Relaxed surfaces of Ti4C3 (Cmmm)

Miller indices refer to the conventional cell with roughly a = 6.1 Å, b = 8.6 Å, c = 3.1 Å. A slab's termination, or an adsorbate's site, needn't be the most stable one. Unless it was free, the lattice is the bulk crystal's, which may come from another functional.

A (201) slab (12 C and 16 Ti atoms), relaxed in RPBE:
28
Lattice="6.1516 0 0 0.0337 6.1515 0 0 0 21.3566" pbc="T T F"
C 6.157 3.097 7.306
C 3.131 6.14 7.306
C 3.098 3.081 7.409
Ti 4.564 4.539 7.412
Ti 1.615 1.606 7.481
Ti 4.581 1.584 7.533
Ti 1.609 4.573 7.533
Ti 3.036 0.046 9.605
Ti 0.055 0.054 9.632
C 1.547 1.539 9.587
C 4.621 1.546 9.583
Ti 0.063 3.036 9.605
Ti 3.045 3.028 9.579
C 1.572 4.613 9.583
Ti 1.493 1.485 11.724
C 0.001 0.001 11.77
Ti 4.663 1.493 11.752
C 6.161 3.078 11.774
Ti 1.518 4.655 11.752
Ti 4.688 4.663 11.778
C 3.112 6.144 11.774
Ti 6.124 3.118 13.823
Ti 3.152 6.107 13.823
Ti 3.169 3.152 13.945
C 4.635 4.609 13.948
Ti 6.118 6.085 13.876
C 4.602 1.551 14.051
C 1.576 4.594 14.051
